Relaxed surfaces of Y3Sc2Ga3O12 (Ia-3d)

Miller indices refer to the conventional cell with roughly a = 12.5 Å. A slab's termination, or an adsorbate's site, needn't be the most stable one. Unless it was free, the lattice is the bulk crystal's, which may come from another functional.

A (210) slab (48 Ga, 192 O, 32 Sc and 48 Y atoms), relaxed in PBEsol with the first 130 atoms held:
320
Lattice="12.4353 0 0 0 27.8062 0 0 0 26.245" pbc="T T F"
O 5.029 12.535 11.03
O 1.189 26.438 11.03
O 10.516 3.286 11.09
O 2.765 6.752 11.109
Y 0 11.122 11.148
Ga 6.218 11.122 11.148
O 8.137 17.189 11.09
O 3.453 20.655 11.109
Ga 0 25.026 11.148
Y 6.218 25.026 11.148
O 10.063 10.642 11.292
O 11.246 13.15 11.337
O 8.589 24.545 11.292
O 7.407 27.053 11.337
O 0.737 8.893 11.362
O 5.481 22.796 11.362
O 6.562 6.954 11.715
O 5.481 9.508 11.67
O 12.091 20.857 11.715
O 0.737 23.411 11.67
Y 3.109 2.085 11.843
Ga 9.326 2.085 11.843
Ga 1.554 5.561 11.843
Y 4.663 5.561 11.843
Ga 7.772 5.561 11.843
Y 10.881 5.561 11.843
Y 3.109 9.037 11.843
Ga 9.326 9.037 11.843
Sc 3.109 12.513 11.843
Sc 9.326 12.513 11.843
Y 3.109 15.989 11.843
Ga 9.326 15.989 11.843
Y 1.554 19.464 11.843
Ga 4.663 19.464 11.843
Y 7.772 19.464 11.843
Ga 10.881 19.464 11.843
Y 3.109 22.94 11.843
Ga 9.326 22.94 11.843
Sc 3.109 26.416 11.843
Sc 9.326 26.416 11.843
O 5.481 1.614 12.016
O 6.562 4.168 11.97
O 0.737 15.517 12.016
O 12.091 18.071 11.97
O 0.737 2.23 12.323
O 7.407 11.875 12.348
O 5.481 16.133 12.323
O 11.246 25.779 12.348
O 10.063 0.481 12.394
O 8.589 14.384 12.394
Y 0 0 12.538
Ga 6.218 0 12.538
Ga 0 13.903 12.538
Y 6.218 13.903 12.538
O 2.765 4.37 12.577
O 10.516 7.837 12.596
O 3.453 18.273 12.577
O 8.137 21.74 12.596
O 1.189 12.491 12.656
O 5.029 26.394 12.656
O 2.372 0.173 13.009
O 0.344 6.295 13.034
O 3.846 14.076 13.009
O 5.874 20.198 13.034
O 8.982 5.689 13.236
O 4.298 7.529 13.211
Sc 0 8.342 13.233
Sc 6.218 8.342 13.233
O 3.453 10.995 13.23
O 9.67 19.592 13.236
O 1.92 21.432 13.211
Sc 0 22.245 13.233
Sc 6.218 22.245 13.233
O 2.765 24.898 13.23
O 8.137 9.155 13.255
O 10.516 23.058 13.255
O 12.091 10.388 13.432
O 6.562 24.292 13.432
O 8.589 2.608 13.457
O 10.063 16.511 13.457
O 11.246 4.193 13.81
O 7.407 18.096 13.81
Ga 0 2.781 13.928
Y 6.218 2.781 13.928
O 1.92 8.847 13.87
O 9.67 12.313 13.889
Y 0 16.684 13.928
Ga 6.218 16.684 13.928
O 4.298 22.75 13.87
O 8.982 26.217 13.889
O 6.955 0.551 14.143
O 3.846 2.3 14.073
O 5.029 4.808 14.118
O 11.698 14.454 14.143
O 2.372 16.203 14.073
O 1.189 18.711 14.118
O 11.698 1.166 14.451
O 5.874 12.516 14.496
O 6.955 15.069 14.451
O 0.344 26.419 14.496
Ga 3.109 0.695 14.623
Y 9.326 0.695 14.623
Sc 3.109 4.171 14.623
Sc 9.326 4.171 14.623
Ga 3.109 7.647 14.623
Y 9.326 7.647 14.623
Y 1.554 11.122 14.623
Ga 4.663 11.122 14.623
Y 7.772 11.122 14.623
Ga 10.881 11.122 14.623
Ga 3.109 14.598 14.623
Y 9.326 14.598 14.623
Sc 3.109 18.074 14.623
Sc 9.326 18.074 14.623
Ga 3.109 21.55 14.623
Y 9.326 21.55 14.623
Ga 1.554 25.026 14.623
Y 4.663 25.026 14.623
Ga 7.772 25.026 14.623
Y 10.881 25.026 14.623
O 6.955 7.176 14.796
O 5.874 9.729 14.751
O 11.698 21.079 14.796
O 0.344 23.632 14.751
O 1.189 3.534 15.129
O 11.698 7.791 15.104
O 5.029 17.437 15.129
O 6.955 21.694 15.104
O 2.372 6.042 15.174
O 3.846 19.945 15.174
O 1.807 10.329 7.623
O 4.41 24.232 7.623
O 3.274 0.329 7.836
Sc 6.082 11.411 7.825
O 2.943 14.232 7.836
Sc 0.136 25.314 7.825
O 9.63 8.758 7.855
Sc 0.076 11.174 7.883
O 10.67 12.002 7.866
O 9.023 22.661 7.855
Sc 6.142 25.077 7.883
O 7.983 25.905 7.866
O 10.152 5.429 7.989
O 6.528 13.228 7.953
O 8.501 19.332 7.989
O 12.125 27.131 7.953
O 2.4 5.067 8.318
O 7.275 7.039 8.309
O 3.818 18.97 8.318
O 11.378 20.943 8.309
O 9.553 1.264 8.378
O 4.341 11.638 8.403
O 9.1 15.167 8.378
O 1.877 25.541 8.403
Y 12.258 5.444 8.506
Y 6.395 19.347 8.506
O 1.153 7.378 8.649
O 5.065 21.281 8.649
O 11.726 3.366 8.657
O 6.927 17.27 8.657
O 7.094 3.872 8.779
Ga 6.501 5.507 8.761
Sc 9.348 7.105 8.822
O 11.559 17.775 8.779
Ga 12.152 19.41 8.761
Sc 9.305 21.008 8.822
Ga 3.025 10.411 8.922
Ga 3.192 24.314 8.922
Ga 4.59 0.093 9.022
Ga 10.838 0.165 9.041
O 6.001 1.242 9.02
Y 9.487 3.527 8.978
Y 9.527 10.46 9.012
Ga 1.628 13.997 9.022
Ga 7.814 14.068 9.041
O 0.216 15.145 9.02
Y 9.166 17.43 8.978
Y 9.126 24.363 9.012
Y 1.645 0.01 9.11
Sc 3.013 6.918 9.096
Y 4.573 13.913 9.11
Y 10.817 13.879 9.12
Sc 3.205 20.821 9.096
Y 7.836 27.782 9.12
Ga 2.948 3.649 9.192
Ga 3.27 17.552 9.192
O 11.798 9.961 9.295
O 0.536 12.472 9.284
O 6.855 23.864 9.295
O 5.681 26.375 9.284
O 3.895 8.771 9.418
O 6.84 10.535 9.404
O 2.323 22.674 9.418
O 11.813 24.438 9.404
O 5.001 6.212 9.583
O 1.216 20.115 9.583
Ga 0.015 8.288 9.745
Ga 6.202 22.192 9.745
O 1.928 2.3 9.804
O 4.29 16.203 9.804
Y 6.302 8.279 9.863
O 8.877 12.757 9.87
Y 12.351 22.182 9.863
O 9.776 26.661 9.87
O 11.212 6.948 9.963
O 7.441 20.851 9.963
O 12.091 0.74 10.298
Sc 6.274 2.709 10.329
O 8.49 8.536 10.316
O 6.562 14.643 10.298
Sc 12.379 16.612 10.329
O 10.163 22.439 10.316
Sc 12.386 2.761 10.388
O 4.294 3.594 10.421
Sc 6.267 16.664 10.388
O 1.924 17.497 10.421
O 8.119 1.971 10.512
O 8.948 5.478 10.454
O 10.534 15.874 10.512
O 9.705 19.382 10.454
O 3.465 0.157 10.575
O 2.753 14.06 10.575
O 0.374 4.823 10.673
O 2.481 10.876 10.686
O 5.844 18.726 10.673
O 3.737 24.779 10.686
Y 0.013 5.586 15.367
Ga 6.15 5.584 15.379
O 1.965 13.384 15.41
Ga 0.068 19.488 15.379
Y 6.204 19.489 15.367
O 4.253 27.287 15.41
O 9.659 9.919 15.453
O 8.994 23.822 15.453
O 7.435 4.269 15.576
O 11.218 18.172 15.576
O 10.099 5.766 15.762
O 11.994 11.925 15.835
O 8.554 19.669 15.762
O 6.659 25.828 15.835
Sc 6.137 0.081 16.042
O 1.836 0.783 15.981
O 9.645 2.634 15.982
O 3.509 11.288 16.043
Sc 0.081 13.984 16.042
O 4.381 14.686 15.981
O 9.008 16.537 15.982
O 2.709 25.191 16.043
Sc 12.368 0.057 16.117
O 5.774 2.103 16.146
O 8.201 13.021 16.089
Sc 6.285 13.96 16.117
O 0.444 16.006 16.146
O 10.452 26.924 16.089
O 3.756 8.208 16.283
O 2.462 22.111 16.283
O 1.202 9.859 16.515
O 5.015 23.762 16.515
Y 6.069 8.332 16.613
Y 0.148 22.235 16.613
Ga 0.091 8.358 16.722
Ga 6.127 22.261 16.722
O 8.109 0.551 16.813
O 3.348 4.028 16.828
O 10.544 14.455 16.813
O 2.87 17.931 16.828
O 5.402 6.254 16.929
O 0.815 20.157 16.929
O 7.465 10.303 17.05
O 11.188 24.206 17.05
Y 1.484 2.646 17.164
Ga 10.884 3.178 17.238
O 12.272 4.344 17.233
Y 3.147 6.2 17.207
Ga 9.621 12.961 17.222
Y 4.733 16.549 17.164
Ga 7.769 17.081 17.238
O 6.381 18.247 17.233
Y 3.07 20.103 17.207
Ga 9.032 26.864 17.222
Y 7.617 2.853 17.323
O 1.126 6.981 17.314
O 8.662 7.642 17.263
Y 11.036 16.756 17.323
O 5.092 20.884 17.314
O 9.991 21.545 17.263
O 11.942 1.628 17.419
Ga 9.278 5.922 17.375
Sc 9.483 9.664 17.429
Sc 3.087 9.944 17.401
O 6.711 15.531 17.419
Ga 9.375 19.826 17.375
Sc 9.17 23.567 17.429
Sc 3.13 23.847 17.401
Y 2.941 13.281 17.515
Y 3.277 27.184 17.515
Ga 4.615 2.717 17.604
Ga 1.603 16.62 17.604
O 5.429 12.786 17.696
O 0.788 26.689 17.696
Ga 6.005 11.137 17.779
O 0.738 13.355 17.803
Ga 0.213 25.04 17.779
O 5.479 27.258 17.803
O 11.35 9.215 17.86
Y 0.122 11.292 17.938
O 7.303 23.118 17.86
Y 6.096 25.195 17.938
O 3.256 1.575 18.099
O 9.347 4.281 18.124
O 5.028 9.663 18.134
O 2.962 15.478 18.099
O 9.306 18.184 18.124
O 1.19 23.566 18.134
O 10.113 11.547 18.155
O 8.54 25.45 18.155
O 2.284 11.304 18.525
O 3.934 25.207 18.525
O 6.008 3.314 18.563
O 0.21 17.217 18.563

A (211) slab (36 Ga, 144 O, 24 Sc and 36 Y atoms), relaxed in PBEsol with the first 120 atoms held:
240
Lattice="10.7693 0 0 0 17.5862 0 0 0 31.0683" pbc="T T F"
O 8.061 10.672 11.89
O 2.676 15.708 11.89
Sc 1.795 0 12.092
Sc 7.18 0 12.092
Ga 9.872 2.198 12.092
Ga 4.487 6.595 12.092
Sc 1.795 8.793 12.092
Sc 7.18 8.793 12.092
Ga 9.872 10.991 12.092
Ga 4.487 15.388 12.092
O 0.913 1.879 12.294
O 6.298 6.915 12.294
O 5.447 9.907 12.415
O 0.062 16.472 12.415
Ga 6.282 3.297 12.727
Ga 0.897 5.496 12.727
Y 6.282 12.09 12.727
Y 0.897 14.289 12.727
O 0.062 9.629 12.896
O 5.447 16.75 12.896
O 4.471 3.282 13.105
O 9.856 5.511 13.105
O 2.255 12.425 13.223
O 7.639 13.954 13.223
O 6.695 1.601 13.337
O 1.311 7.192 13.337
O 10.31 12.353 13.265
O 4.925 14.026 13.265
O 1.857 4.119 13.504
O 7.242 4.674 13.504
O 2.676 9.557 13.82
O 8.061 16.822 13.82
O 9.459 2.518 13.867
O 4.074 6.275 13.867
Y 4.487 1.099 13.996
Y 9.872 7.694 13.996
Ga 4.487 9.892 13.996
Ga 9.872 16.487 13.996
O 2.279 0.278 14.101
O 7.664 8.515 14.101
Y 0.897 2.198 14.63
Sc 3.59 4.397 14.63
Sc 8.974 4.397 14.63
Y 6.282 6.595 14.63
Y 0.897 10.991 14.63
O 4.925 11.589 14.589
Sc 3.59 13.19 14.63
Sc 8.974 13.19 14.63
O 10.31 14.79 14.589
Y 6.282 15.388 14.63
O 7.639 11.589 14.672
O 2.255 14.79 14.672
O 10.285 0.278 15.16
O 4.9 8.515 15.16
Y 8.077 1.099 15.265
Y 2.692 7.694 15.265
Ga 8.077 9.892 15.265
Ga 2.692 16.487 15.265
O 3.106 2.518 15.394
O 8.49 6.275 15.394
O 9.888 9.557 15.441
O 4.503 16.822 15.441
O 10.707 4.119 15.757
O 5.322 4.674 15.757
O 5.869 1.601 15.924
O 0.484 7.192 15.924
O 2.255 12.353 15.996
O 10.31 12.425 16.037
O 4.925 13.954 16.037
O 7.639 14.026 15.996
O 8.093 3.282 16.156
O 2.708 5.511 16.156
O 1.732 9.629 16.365
O 7.117 16.75 16.365
Ga 6.282 3.297 16.534
Ga 0.897 5.496 16.534
Y 6.282 12.09 16.534
Y 0.897 14.289 16.534
O 7.117 9.907 16.846
O 1.732 16.472 16.846
O 0.881 1.879 16.967
O 6.266 6.915 16.967
Sc 0 0 17.169
Sc 5.385 0 17.169
Ga 2.692 2.198 17.169
Ga 8.077 6.595 17.169
Sc 0 8.793 17.169
Sc 5.385 8.793 17.169
Ga 2.692 10.991 17.169
Ga 8.077 15.388 17.169
O 4.503 10.672 17.371
O 9.888 15.708 17.371
O 9.037 1.114 17.491
O 3.652 7.679 17.491
Y 9.872 3.297 17.803
Y 4.487 5.496 17.803
Ga 9.872 12.09 17.803
Ga 4.487 14.289 17.803
O 3.652 0.836 17.973
O 9.037 7.957 17.973
O 8.061 12.075 18.181
O 2.676 14.304 18.181
O 3.13 3.56 18.342
O 5.844 3.632 18.3
O 0.46 5.161 18.3
O 8.515 5.233 18.342
O 10.285 10.394 18.414
O 4.9 15.985 18.414
O 5.447 12.912 18.581
O 0.062 13.467 18.581
O 6.266 0.764 18.897
O 0.881 8.029 18.897
O 2.279 11.311 18.943
O 7.664 15.068 18.943
Ga 8.077 1.099 19.073
Ga 2.692 7.694 19.073
Y 8.077 9.892 19.073
Y 2.692 16.487 19.073
O 5.869 9.071 19.178
O 0.484 17.308 19.178
O 1.007 12.027 8.072
Ga 2.806 12.016 8.089
O 6.392 14.353 8.072
Ga 8.19 14.363 8.089
O 3.112 10.269 8.413
O 9.043 12.843 8.377
O 3.658 13.536 8.377
O 8.497 16.11 8.413
O 9.832 2.44 8.7
O 4.447 6.353 8.7
Ga 0.737 1.544 8.966
Ga 6.121 7.249 8.966
O 9.51 9.263 9.025
O 6.004 11.223 8.96
O 0.619 15.156 8.96
O 4.126 17.117 9.025
Y 0.832 10.127 9.199
Y 6.217 16.252 9.199
Sc 5.46 13.082 9.418
Sc 0.076 13.297 9.418
O 4.401 2.822 9.515
O 1.572 3.086 9.491
O 6.957 5.707 9.491
O 9.786 5.971 9.515
Y 8.094 11.051 9.523
Y 2.71 15.329 9.523
Sc 10.63 4.216 9.65
Sc 5.246 4.577 9.65
Y 7.95 2.265 9.808
Y 2.566 6.528 9.808
O 1.041 0.081 10.049
Ga 4.463 1.054 9.994
Ga 9.847 7.74 9.994
O 6.426 8.713 10.049
Y 4.577 10.002 10.147
Y 9.962 16.378 10.147
O 6.371 0.736 10.188
O 0.987 8.057 10.188
O 10.313 11.462 10.372
O 4.929 14.918 10.372
O 7.169 12.932 10.653
O 1.784 13.448 10.653
O 6.664 3.666 10.946
O 1.28 5.127 10.946
O 2.251 10.411 10.947
O 7.636 15.968 10.947
O 9.329 3.633 11.045
O 3.944 5.16 11.045
O 4.51 12.067 11.044
O 9.895 14.312 11.044
O 8.908 0.894 11.178
O 3.523 7.899 11.178
Y 2.723 3.234 11.47
Y 8.107 5.559 11.47
Ga 2.728 12.117 11.497
Ga 8.112 14.263 11.497
O 3.532 1.097 11.631
O 8.916 7.696 11.631
O 0.409 2.777 19.688
O 8.451 2.794 19.663
O 3.066 5.999 19.663
O 5.793 6.016 19.688
Sc 1.806 13.218 19.717
Sc 7.191 13.161 19.717
Y 4.428 2.255 19.771
Sc 1.811 4.301 19.756
Sc 7.196 4.492 19.756
Y 9.813 6.538 19.771
Y 4.549 11.019 19.779
Y 9.933 15.36 19.779
O 3.165 9.039 20.224
O 8.55 17.341 20.224
Ga 0.846 1.073 20.4
Ga 6.23 7.72 20.4
Y 0.972 9.953 20.412
Y 6.356 16.426 20.412
O 2.691 0.754 20.525
O 8.076 8.039 20.525
O 6.73 11.292 20.485
O 1.346 15.087 20.485
O 3.545 12.86 20.776
O 8.93 13.519 20.776
O 3.223 3.664 20.999
O 8.607 5.129 20.999
O 9.509 10.432 21.062
O 0.879 12.065 21.121
O 6.264 14.315 21.121
O 4.124 15.948 21.062
O 5.915 3.666 21.225
O 0.531 5.127 21.225
Y 9.736 3.305 21.435
Y 4.351 5.488 21.435
O 5.245 0.966 21.65
O 10.63 7.827 21.65
Ga 9.907 12.2 21.731
Ga 4.522 14.179 21.731
O 10.586 1.27 21.871
O 5.201 7.523 21.871
Ga 6.523 2.162 22.043
Ga 1.139 6.631 22.043
Sc 8.867 8.927 22.144
O 4.6 10.591 22.125
O 9.985 15.788 22.125
Sc 3.483 17.452 22.144
Sc 3.599 8.841 22.186
Sc 8.984 17.538 22.186
O 1.956 9.922 22.444
Ga 6.413 11.055 22.42
Ga 1.029 15.325 22.42
O 7.341 16.457 22.444
O 8.181 1.993 22.584
O 2.797 6.8 22.584
Y 2.588 12.107 22.751
Y 7.973 14.272 22.751
O 7.372 9.623 23.005
O 1.987 16.756 23.005
O 6.722 12.626 23.237
O 1.337 13.754 23.237
O 9.464 12.771 23.366
O 4.079 13.608 23.366

A (100) slab (24 Ga, 96 O, 16 Sc and 24 Y atoms), relaxed in PBEsol with the first 60 atoms held:
160
Lattice="12.4353 0 0 0 12.4353 0 0 0 27.7353" pbc="T T F"
O 11.698 1.92 11.969
O 0.737 4.298 11.969
O 6.955 8.137 11.969
O 5.481 10.516 11.969
Sc 0 0 12.313
Sc 6.218 0 12.313
Ga 3.109 1.554 12.313
Y 9.326 1.554 12.313
Y 3.109 4.663 12.313
Ga 9.326 4.663 12.313
Sc 0 6.218 12.313
Sc 6.218 6.218 12.313
Ga 3.109 7.772 12.313
Y 9.326 7.772 12.313
Y 3.109 10.881 12.313
Ga 9.326 10.881 12.313
O 6.955 1.92 12.657
O 5.481 4.298 12.657
O 11.698 8.137 12.657
O 0.737 10.516 12.657
O 4.298 0.344 13.05
O 8.137 5.874 13.05
O 1.92 6.562 13.05
O 10.516 12.091 13.05
O 2.372 2.765 13.502
O 10.063 3.453 13.502
O 3.846 8.982 13.502
O 8.589 9.67 13.502
Y 0 3.109 13.868
Ga 6.218 3.109 13.868
Ga 0 9.326 13.868
Y 6.218 9.326 13.868
O 0.344 0.737 14.233
O 12.091 5.481 14.233
O 5.874 6.955 14.233
O 6.562 11.698 14.233
O 8.982 1.189 14.685
O 3.453 5.029 14.685
O 9.67 7.407 14.685
O 2.765 11.246 14.685
O 5.029 2.372 15.078
O 7.407 3.846 15.078
O 1.189 8.589 15.078
O 11.246 10.063 15.078
Ga 1.554 0 15.422
Y 4.663 0 15.422
Ga 7.772 0 15.422
Y 10.881 0 15.422
Sc 3.109 3.109 15.422
Sc 9.326 3.109 15.422
Y 1.554 6.218 15.422
Ga 4.663 6.218 15.422
Y 7.772 6.218 15.422
Ga 10.881 6.218 15.422
Sc 3.109 9.326 15.422
Sc 9.326 9.326 15.422
O 11.246 2.372 15.766
O 1.189 3.846 15.766
O 7.407 8.589 15.766
O 5.029 10.063 15.766
Y 0 3.109 7.938
Y 6.218 9.326 7.938
O 12.079 0.943 8.012
O 0.356 5.275 8.012
O 6.574 7.16 8.012
O 5.861 11.493 8.012
O 3.346 1.129 8.539
O 9.09 5.089 8.539
O 2.872 7.347 8.539
O 9.563 11.306 8.539
O 7.472 2.227 8.935
O 4.963 3.991 8.935
O 11.181 8.445 8.935
O 1.254 10.208 8.935
Ga 10.873 0.054 9.109
Ga 1.563 6.163 9.109
Ga 7.78 6.272 9.109
Ga 4.655 12.381 9.109
Y 7.748 0.055 9.302
Sc 3.308 3.054 9.308
Sc 9.127 3.164 9.308
Y 4.688 6.163 9.302
Y 10.905 6.272 9.302
Sc 2.909 9.271 9.308
Sc 9.526 9.382 9.308
Y 1.53 12.381 9.302
O 1.259 2.537 9.527
O 11.176 3.681 9.527
O 4.958 8.754 9.527
O 7.477 9.899 9.527
O 9.694 1.237 9.948
O 2.742 4.981 9.948
O 8.959 7.455 9.948
O 3.476 11.198 9.948
O 5.814 0.675 10.388
O 6.621 5.543 10.388
O 0.403 6.893 10.388
O 12.032 11.76 10.388
Y 6.218 3.109 10.582
Y 0 9.326 10.582
Ga 0 3.109 10.793
Ga 6.218 9.326 10.793
O 3.893 2.743 11.157
O 8.543 3.475 11.157
O 2.325 8.96 11.157
O 10.11 9.693 11.157
O 1.912 0.364 11.555
O 10.523 5.853 11.555
O 4.306 6.582 11.555
O 8.13 12.071 11.555
O 2.874 1.114 16.197
O 9.561 5.103 16.197
O 3.343 7.332 16.197
O 9.092 11.321 16.197
O 6.496 0.564 16.615
O 5.939 5.654 16.615
O 12.157 6.781 16.615
O 0.279 11.872 16.615
Y 6.218 3.109 16.941
Y 0 9.326 16.941
Ga 0 3.109 17.057
Ga 6.218 9.326 17.057
O 8.541 2.712 17.345
O 3.895 3.506 17.345
O 10.112 8.929 17.345
O 2.323 9.724 17.345
O 1.017 2.033 18.117
O 11.418 4.185 18.117
O 5.201 8.25 18.117
O 7.235 10.403 18.117
O 10.466 0.615 18.401
O 1.969 5.603 18.401
O 8.187 6.832 18.401
O 4.248 11.821 18.401
Sc 0.076 0.269 18.482
Sc 12.359 5.948 18.482
Sc 6.142 6.487 18.482
Sc 6.294 12.166 18.482
Y 3.254 1.524 18.558
Y 9.181 4.694 18.558
Y 2.963 7.741 18.558
Y 9.472 10.912 18.558
O 5.757 1.708 18.73
O 6.678 4.509 18.73
O 0.46 7.926 18.73
O 11.975 10.727 18.73
Ga 8.873 1.593 18.866
Ga 3.562 4.625 18.866
Ga 9.78 7.81 18.866
Ga 2.656 10.842 18.866
O 8.068 0.026 19.369
O 4.368 6.192 19.369
O 10.585 6.243 19.369
O 1.85 12.41 19.369
Ga 6.218 3.109 19.839
Ga 0 9.326 19.839
O 8.215 2.932 20.039
O 4.22 3.286 20.039
O 10.438 9.149 20.039
O 1.998 9.504 20.039
